Relaxed surfaces of Nb24O25 (Pm-3m)

Miller indices refer to the conventional cell with roughly a = 8.4 Å. A slab's termination, or an adsorbate's site, needn't be the most stable one. Unless it was free, the lattice is the bulk crystal's, which may come from another functional.

A (100) slab (48 Nb and 50 O atoms), relaxed in r2SCAN with the first 49 atoms held:
98
Lattice="8.4622 0 0 0 8.4622 0 0 0 29.6127" pbc="T T F"
Nb 0 0 11.424
O 2.115 0 11.645
O 6.347 0 11.645
O 0 2.115 11.645
O 4.231 2.123 11.637
O 2.123 4.231 11.637
Nb 4.231 4.231 11.601
O 6.339 4.231 11.637
O 0 6.347 11.645
O 4.231 6.339 11.637
Nb 4.231 0 11.669
Nb 0 4.231 11.669
O 0 0 13.76
Nb 2.336 0 13.76
Nb 6.126 0 13.76
O 2.115 2.115 13.76
Nb 4.231 2.092 13.76
O 6.347 2.115 13.76
Nb 0 2.336 13.76
Nb 2.092 4.231 13.76
Nb 6.37 4.231 13.76
Nb 0 6.126 13.76
O 2.115 6.347 13.76
O 6.347 6.347 13.76
Nb 4.231 6.37 13.76
O 2.115 0 15.876
Nb 4.231 0 15.852
O 6.347 0 15.876
O 0 2.115 15.876
O 4.231 2.123 15.884
Nb 0 4.231 15.852
O 2.123 4.231 15.884
Nb 4.231 4.231 15.92
O 6.339 4.231 15.884
O 0 6.347 15.876
O 4.231 6.339 15.884
Nb 0 0 16.097
Nb 2.092 0 17.992
Nb 6.37 0 17.992
Nb 0 2.092 17.992
O 2.123 2.123 17.992
O 6.339 2.123 17.992
Nb 4.231 2.159 17.992
Nb 2.159 4.231 17.992
Nb 6.303 4.231 17.992
O 2.123 6.339 17.992
Nb 4.231 6.303 17.992
O 6.339 6.339 17.992
Nb 0 6.37 17.992
O 4.231 2.116 7.441
O 2.116 4.231 7.441
O 6.347 4.231 7.441
O 4.231 6.347 7.441
O 2.119 0 7.459
O 6.344 0 7.459
O 0 2.119 7.459
Nb 4.231 4.231 7.533
O 0 6.344 7.459
Nb 0 0 7.575
Nb 4.231 0 7.557
Nb 0 4.231 7.557
Nb 2.115 0 9.482
Nb 6.347 0 9.482
Nb 0 2.115 9.482
Nb 4.231 2.145 9.458
Nb 2.145 4.231 9.458
Nb 6.317 4.231 9.458
Nb 0 6.347 9.482
Nb 4.231 6.317 9.458
O 2.12 2.12 9.576
O 6.342 2.12 9.576
O 2.12 6.342 9.576
O 6.342 6.342 9.576
Nb 0 0 19.91
O 4.231 2.127 20.098
O 2.127 4.231 20.098
Nb 4.231 4.231 20.097
O 6.335 4.231 20.098
O 4.231 6.335 20.098
O 2.105 0 20.159
Nb 4.231 0 20.242
O 6.357 0 20.159
O 0 2.105 20.159
Nb 0 4.231 20.242
O 0 6.357 20.159
O 0 0 22.137
Nb 2.424 0 22.207
Nb 6.038 0 22.207
Nb 4.231 2.16 22.151
Nb 0 2.424 22.207
Nb 2.16 4.231 22.151
Nb 6.302 4.231 22.151
Nb 0 6.038 22.207
Nb 4.231 6.302 22.151
O 2.131 2.131 22.597
O 6.331 2.131 22.597
O 2.131 6.331 22.597
O 6.331 6.331 22.597
